Relaxed structures: Pm-3m YZn(110) on Im-3m Nb(110)

4 cells of YZn(110) on 9 of Nb(110), with [1-1-2] along [1-15]; the film is strained by −1.7% and −1.7% in the plane and +1.3% along its normal. The learned potential PET-MAD placed the film on the substrate, for up to three pairs of terminations. DFT then relaxed up to 6 Å on each side of the interface, with the rest of the substrate held and the rest of the film rigid, and the same atoms of each slab alone.

The interface (45 Nb, 20 Y and 20 Zn atoms), relaxed in r2SCAN+rVV10:
85
Lattice="-2.8529 -8.0692 0 8.5587 0 0 0 0 35.84" pbc="T T F"
Nb -0.954 -5.383 6.941
Nb 1.899 -5.383 6.941
Nb 4.752 -5.383 6.941
Nb 0.949 -2.694 6.941
Nb 3.801 -2.694 6.941
Nb 6.654 -2.694 6.941
Nb 2.85 -0.004 6.941
Nb 5.703 -0.004 6.941
Nb 8.556 -0.004 6.941
Nb -1.904 -6.726 9.167
Nb 0.949 -6.726 9.167
Nb 3.802 -6.726 9.167
Nb -0.002 -4.036 9.167
Nb 2.851 -4.036 9.167
Nb 5.704 -4.036 9.167
Nb 1.9 -1.346 9.167
Nb 4.753 -1.346 9.167
Nb 7.606 -1.346 9.167
Nb -0.951 -5.38 11.514
Nb 1.902 -5.38 11.514
Nb 4.755 -5.38 11.514
Nb 0.951 -2.69 11.514
Nb 3.804 -2.69 11.514
Nb 6.657 -2.69 11.514
Nb 0 0 11.514
Nb 2.853 0 11.514
Nb 5.706 0 11.514
Nb -1.908 -6.713 13.836
Nb 0.931 -6.732 13.84
Nb 3.792 -6.687 13.83
Nb 0.004 -4.059 13.834
Nb 2.865 -4.058 13.805
Nb 5.736 -4.033 13.819
Nb 1.905 -1.356 13.817
Nb 4.77 -1.331 13.809
Nb 7.621 -1.339 13.841
Nb 4.006 -2.678 15.979
Nb 5.647 -8.053 16.103
Nb 2.784 -7.97 16.11
Nb 1.05 -2.778 16.106
Nb -0.994 -5.439 16.161
Nb 1.881 -5.378 16.213
Nb 4.735 -5.327 16.219
Nb 6.809 -2.62 16.188
Nb 2.721 -0.113 16.167
Zn 0.87 -7.196 18.411
Zn 5.871 -3.875 18.375
Zn 0.403 -1.535 18.463
Zn 3.287 -5.763 18.659
Y -2.262 -6.739 18.84
Y 3.2 -2.583 18.753
Y 0.27 -4.407 18.877
Y 6.153 -0.756 18.879
Y 4.737 -4.601 21.211
Zn 4.707 -7.604 21.343
Y 1.868 -6.601 21.262
Y 7.588 -2.58 21.316
Y 1.898 -0.583 21.257
Zn -0.991 -5.614 21.418
Zn 1.899 -3.598 21.385
Zn 4.705 -1.595 21.405
Zn 0.449 -7.644 23.805
Y 6.155 -6.635 23.805
Zn 3.302 -5.626 23.805
Y 0.449 -4.618 23.805
Zn 6.155 -3.609 23.805
Y 3.302 -2.6 23.805
Zn 0.449 -1.592 23.805
Y 6.155 -0.583 23.805
Y 1.876 -6.639 26.314
Y 4.729 -4.622 26.314
Y 7.582 -2.605 26.314
Y 1.876 -0.587 26.314
Zn 4.731 -7.645 26.407
Zn -0.975 -5.628 26.407
Zn 1.878 -3.611 26.407
Zn 4.731 -1.593 26.407
Zn 0.454 -7.656 28.774
Zn 3.306 -5.639 28.774
Zn 6.159 -3.621 28.774
Zn 0.454 -1.604 28.774
Y 6.159 -6.645 28.889
Y 0.453 -4.628 28.889
Y 3.306 -2.611 28.889
Y 6.159 -0.593 28.889

The strained slab of Pm-3m YZn(110) alone (20 Y and 20 Zn atoms), relaxed in r2SCAN+rVV10:
40
Lattice="-2.8529 -8.0692 0 8.5587 0 0 0 0 24" pbc="T T F"
Y 6.17 -6.643 6.966
Y 0.464 -4.625 6.966
Y 3.317 -2.608 6.966
Y 6.17 -0.591 6.966
Zn 0.465 -7.652 7.108
Zn 3.318 -5.635 7.108
Zn 6.17 -3.617 7.108
Zn 0.465 -1.6 7.108
Zn 4.741 -7.648 9.408
Zn -0.965 -5.631 9.408
Zn 1.888 -3.614 9.408
Zn 4.741 -1.596 9.408
Y 1.888 -6.64 9.511
Y 4.741 -4.623 9.511
Y 7.594 -2.606 9.511
Y 1.888 -0.588 9.511
Zn 0.462 -7.647 11.999
Y 6.167 -6.638 11.999
Zn 3.315 -5.63 11.999
Y 0.462 -4.621 11.999
Zn 6.167 -3.612 11.999
Y 3.314 -2.604 11.999
Zn 0.462 -1.595 11.999
Y 6.167 -0.586 11.999
Y 1.889 -6.643 14.508
Y 4.742 -4.625 14.508
Y 7.595 -2.608 14.508
Y 1.889 -0.591 14.508
Zn 4.744 -7.649 14.601
Zn -0.962 -5.631 14.601
Zn 1.891 -3.614 14.601
Zn 4.744 -1.597 14.601
Zn 0.466 -7.659 16.968
Zn 3.319 -5.642 16.968
Zn 6.172 -3.625 16.968
Zn 0.466 -1.607 16.968
Y 6.171 -6.649 17.084
Y 0.466 -4.631 17.084
Y 3.319 -2.614 17.084
Y 6.171 -0.597 17.084
